Relaxed structures from a DFT study of CHCC adsorbed on Ru(10-15)

They can include metastable forms and reference structures, such as a clean host or a free molecule. Learned potentials proposed many of the starting structures, and made any amorphous part.

A slab (C3HRu80), relaxed in rev-vdW-DF2 with the first 40 atoms held:
84
Lattice="12.5651 0 0 -1.1695 10.7792 0 0 0 22.5" pbc="T T F"
Ru 6.883 0.747 6
Ru 6.591 3.442 6
Ru 6.299 6.136 6
Ru 6.006 8.831 6
Ru 0.308 0.034 6.134
Ru 0.016 2.728 6.134
Ru -0.276 5.423 6.134
Ru -0.569 8.118 6.134
Ru 4.544 1.856 6.804
Ru 4.252 4.551 6.804
Ru 3.96 7.246 6.804
Ru 3.667 9.941 6.804
Ru 10.535 1.143 6.937
Ru 10.242 3.838 6.937
Ru 9.95 6.533 6.937
Ru 9.657 9.227 6.937
Ru 2.498 0.271 7.607
Ru 2.205 2.966 7.607
Ru 1.913 5.661 7.607
Ru 1.621 8.355 7.607
Ru 8.196 2.252 7.741
Ru 7.903 4.947 7.741
Ru 7.611 7.642 7.741
Ru 7.318 10.337 7.741
Ru 0.159 1.381 8.411
Ru -0.134 4.075 8.411
Ru -0.426 6.77 8.411
Ru -0.718 9.465 8.411
Ru 6.149 0.667 8.544
Ru 5.857 3.362 8.544
Ru 5.564 6.057 8.544
Ru 5.272 8.752 8.544
Ru 10.385 2.49 9.214
Ru 10.092 5.185 9.214
Ru 9.8 7.88 9.214
Ru 9.508 10.574 9.214
Ru 3.81 1.777 9.348
Ru 3.518 4.471 9.348
Ru 3.225 7.166 9.348
Ru 2.933 9.861 9.348
Ru 8.352 0.904 10.024
Ru 8.056 3.601 10.008
Ru 7.766 6.298 10.025
Ru 7.451 8.988 9.997
Ru 1.766 0.199 10.108
Ru 1.474 2.887 10.114
Ru 1.183 5.58 10.114
Ru 0.891 8.269 10.11
Ru 5.997 2.023 10.793
Ru 5.703 4.7 10.797
Ru 5.415 7.407 10.797
Ru 5.119 10.096 10.799
Ru 11.967 1.289 10.944
Ru 11.675 3.994 10.938
Ru 11.38 6.696 10.945
Ru 11.11 9.385 10.963
Ru 3.929 0.433 11.64
Ru 3.637 3.126 11.636
Ru 3.346 5.809 11.638
Ru 3.049 8.506 11.636
Ru 9.628 2.408 11.74
Ru 9.336 5.102 11.74
Ru 9.072 7.74 11.744
Ru 8.768 10.554 11.743
Ru 1.593 1.544 12.331
Ru 1.274 4.228 12.324
Ru 1.011 6.914 12.331
Ru 0.75 9.626 12.31
Ru 7.52 0.851 12.473
Ru 7.26 3.515 12.474
Ru 6.944 6.173 12.474
Ru 6.594 8.896 12.59
Ru 11.9 2.667 13.092
Ru 11.61 5.335 13.093
Ru 5.305 1.945 13.231
Ru 5.017 4.628 13.234
Ru 4.71 7.317 13.235
Ru 11.429 8.106 13.184
C 8.471 9.098 13.199
Ru 4.415 10.034 13.236
Ru 11.143 10.701 13.185
C 9.571 9.216 13.982
C 10.655 9.333 14.763
H 10.81 9.348 15.842

A slab (C3HRu80), relaxed in rev-vdW-DF2 with the first 40 atoms held:
84
Lattice="12.5651 0 0 -1.1695 10.7792 0 0 0 22.5" pbc="T T F"
Ru 6.883 0.747 6
Ru 6.591 3.442 6
Ru 6.299 6.136 6
Ru 6.006 8.831 6
Ru 0.308 0.034 6.134
Ru 0.016 2.728 6.134
Ru -0.276 5.423 6.134
Ru -0.569 8.118 6.134
Ru 4.544 1.856 6.804
Ru 4.252 4.551 6.804
Ru 3.96 7.246 6.804
Ru 3.667 9.941 6.804
Ru 10.535 1.143 6.937
Ru 10.242 3.838 6.937
Ru 9.95 6.533 6.937
Ru 9.657 9.227 6.937
Ru 2.498 0.271 7.607
Ru 2.205 2.966 7.607
Ru 1.913 5.661 7.607
Ru 1.621 8.355 7.607
Ru 8.196 2.252 7.741
Ru 7.903 4.947 7.741
Ru 7.611 7.642 7.741
Ru 7.318 10.337 7.741
Ru 0.159 1.381 8.411
Ru -0.134 4.075 8.411
Ru -0.426 6.77 8.411
Ru -0.718 9.465 8.411
Ru 6.149 0.667 8.544
Ru 5.857 3.362 8.544
Ru 5.564 6.057 8.544
Ru 5.272 8.752 8.544
Ru 10.385 2.49 9.214
Ru 10.092 5.185 9.214
Ru 9.8 7.88 9.214
Ru 9.508 10.574 9.214
Ru 3.81 1.777 9.348
Ru 3.518 4.471 9.348
Ru 3.225 7.166 9.348
Ru 2.933 9.861 9.348
Ru 8.348 0.903 10.002
Ru 8.057 3.601 9.995
Ru 7.759 6.293 10.012
Ru 7.473 8.996 9.996
Ru 1.768 0.192 10.117
Ru 1.476 2.884 10.118
Ru 1.156 5.579 10.103
Ru 0.89 8.278 10.118
Ru 6.002 2.019 10.793
Ru 5.702 4.711 10.812
Ru 5.41 7.404 10.814
Ru 5.124 10.097 10.794
Ru 11.966 1.295 10.931
Ru 11.678 3.991 10.926
Ru 11.383 6.688 10.926
Ru 11.09 9.391 10.928
Ru 3.922 0.425 11.649
Ru 3.639 3.111 11.637
Ru 3.363 5.819 11.636
Ru 3.053 8.522 11.637
Ru 9.622 2.398 11.737
Ru 9.022 7.805 11.743
Ru 8.758 10.496 11.735
Ru 9.305 5.096 11.765
Ru 1.573 1.538 12.33
Ru 0.692 9.614 12.33
Ru 1.23 4.138 12.4
Ru 0.917 7.002 12.401
Ru 7.556 0.822 12.464
Ru 7.29 3.508 12.466
Ru 7.021 6.214 12.468
Ru 6.701 8.922 12.464
Ru 11.86 2.638 13.078
Ru 11.452 5.33 13.08
Ru 11.262 8.053 13.073
Ru 11.016 10.739 13.079
Ru 5.33 1.953 13.225
Ru 4.459 10.018 13.227
Ru 5.092 4.518 13.322
Ru 4.773 7.462 13.322
C 2.058 5.676 13.389
C 3.308 5.815 13.919
C 4.442 5.939 14.688
H 4.574 5.952 15.773

A slab (C3HRu80), relaxed in rev-vdW-DF2 with the first 40 atoms held:
84
Lattice="12.5651 0 0 -1.1695 10.7792 0 0 0 22.5" pbc="T T F"
Ru 6.883 0.747 6
Ru 6.591 3.442 6
Ru 6.299 6.136 6
Ru 6.006 8.831 6
Ru 0.308 0.034 6.134
Ru 0.016 2.728 6.134
Ru -0.276 5.423 6.134
Ru -0.569 8.118 6.134
Ru 4.544 1.856 6.804
Ru 4.252 4.551 6.804
Ru 3.96 7.246 6.804
Ru 3.667 9.941 6.804
Ru 10.535 1.143 6.937
Ru 10.242 3.838 6.937
Ru 9.95 6.533 6.937
Ru 9.657 9.227 6.937
Ru 2.498 0.271 7.607
Ru 2.205 2.966 7.607
Ru 1.913 5.661 7.607
Ru 1.621 8.355 7.607
Ru 8.196 2.252 7.741
Ru 7.903 4.947 7.741
Ru 7.611 7.642 7.741
Ru 7.318 10.337 7.741
Ru 0.159 1.381 8.411
Ru -0.134 4.075 8.411
Ru -0.426 6.77 8.411
Ru -0.718 9.465 8.411
Ru 6.149 0.667 8.544
Ru 5.857 3.362 8.544
Ru 5.564 6.057 8.544
Ru 5.272 8.752 8.544
Ru 10.385 2.49 9.214
Ru 10.092 5.185 9.214
Ru 9.8 7.88 9.214
Ru 9.508 10.574 9.214
Ru 3.81 1.777 9.348
Ru 3.518 4.471 9.348
Ru 3.225 7.166 9.348
Ru 2.933 9.861 9.348
Ru 8.343 0.905 10.007
Ru 8.058 3.603 9.993
Ru 7.751 6.297 10.015
Ru 7.475 8.988 9.995
Ru 1.769 0.191 10.121
Ru 1.478 2.877 10.117
Ru 1.171 5.581 10.104
Ru 0.892 8.284 10.117
Ru 6.004 2.021 10.795
Ru 5.699 4.701 10.817
Ru 5.402 7.412 10.815
Ru 5.13 10.094 10.796
Ru 11.97 1.298 10.918
Ru 11.672 3.994 10.937
Ru 11.384 6.685 10.933
Ru 11.09 9.385 10.919
Ru 3.627 3.105 11.639
Ru 3.354 5.818 11.626
Ru 3.039 8.523 11.64
Ru 3.93 0.427 11.651
Ru 9.617 2.403 11.747
Ru 9.299 5.103 11.749
Ru 9.026 7.797 11.746
Ru 8.744 10.492 11.748
Ru 1.565 1.528 12.331
Ru 0.684 9.621 12.331
Ru 1.243 4.148 12.397
Ru 0.935 6.995 12.397
Ru 7.546 0.82 12.476
Ru 7.334 3.487 12.461
Ru 6.967 6.211 12.485
Ru 6.742 8.944 12.458
Ru 11.839 2.596 13.076
Ru 11.583 5.349 13.093
Ru 11.238 8.083 13.075
Ru 11 10.739 13.065
Ru 5.325 1.975 13.225
Ru 4.456 9.993 13.224
Ru 5.022 4.585 13.281
Ru 4.717 7.38 13.283
C 2.134 5.683 13.648
C 3.519 5.834 13.772
C 0.841 5.541 14.163
H 0.684 5.522 15.253

A slab (C3HRu80), relaxed in rev-vdW-DF2 with the first 40 atoms held:
84
Lattice="12.5651 0 0 -1.1695 10.7792 0 0 0 22.5" pbc="T T F"
Ru 6.883 0.747 6
Ru 6.591 3.442 6
Ru 6.299 6.136 6
Ru 6.006 8.831 6
Ru 0.308 0.034 6.134
Ru 0.016 2.728 6.134
Ru -0.276 5.423 6.134
Ru -0.569 8.118 6.134
Ru 4.544 1.856 6.804
Ru 4.252 4.551 6.804
Ru 3.96 7.246 6.804
Ru 3.667 9.941 6.804
Ru 10.535 1.143 6.937
Ru 10.242 3.838 6.937
Ru 9.95 6.533 6.937
Ru 9.657 9.227 6.937
Ru 2.498 0.271 7.607
Ru 2.205 2.966 7.607
Ru 1.913 5.661 7.607
Ru 1.621 8.355 7.607
Ru 8.196 2.252 7.741
Ru 7.903 4.947 7.741
Ru 7.611 7.642 7.741
Ru 7.318 10.337 7.741
Ru 0.159 1.381 8.411
Ru -0.134 4.075 8.411
Ru -0.426 6.77 8.411
Ru -0.718 9.465 8.411
Ru 6.149 0.667 8.544
Ru 5.857 3.362 8.544
Ru 5.564 6.057 8.544
Ru 5.272 8.752 8.544
Ru 10.385 2.49 9.214
Ru 10.092 5.185 9.214
Ru 9.8 7.88 9.214
Ru 9.508 10.574 9.214
Ru 3.81 1.777 9.348
Ru 3.518 4.471 9.348
Ru 3.225 7.166 9.348
Ru 2.933 9.861 9.348
Ru 8.341 0.916 10.015
Ru 8.054 3.6 10.012
Ru 7.755 6.296 10.011
Ru 7.449 8.981 9.993
Ru 1.772 0.195 10.122
Ru 1.475 2.893 10.107
Ru 1.181 5.58 10.111
Ru 0.894 8.275 10.121
Ru 5.992 2.017 10.786
Ru 5.713 4.709 10.801
Ru 5.404 7.382 10.785
Ru 5.135 10.11 10.799
Ru 11.979 1.293 10.95
Ru 11.673 3.995 10.941
Ru 11.114 9.384 10.918
Ru 11.385 6.702 10.952
Ru 3.928 0.432 11.646
Ru 3.639 3.116 11.649
Ru 3.045 8.512 11.645
Ru 9.627 2.426 11.747
Ru 9.332 5.106 11.737
Ru 3.341 5.818 11.651
Ru 9.058 7.793 11.743
Ru 8.77 10.508 11.73
Ru 1.613 1.563 12.322
Ru 1.282 4.235 12.322
Ru 1.014 6.911 12.328
Ru 0.697 9.617 12.338
Ru 7.262 3.499 12.471
Ru 6.951 6.188 12.475
Ru 7.596 0.795 12.563
Ru 6.625 8.905 12.554
Ru 11.912 2.661 13.086
Ru 11.614 5.352 13.087
Ru 11.26 8.078 13.114
Ru 11.034 10.726 13.102
Ru 5.298 1.947 13.234
Ru 5.023 4.627 13.23
Ru 4.705 7.304 13.235
Ru 4.371 10.023 13.239
C 9.535 9.255 13.456
C 8.251 9.703 13.696
C 7.108 10.343 14.145
H 6.78 10.362 15.19
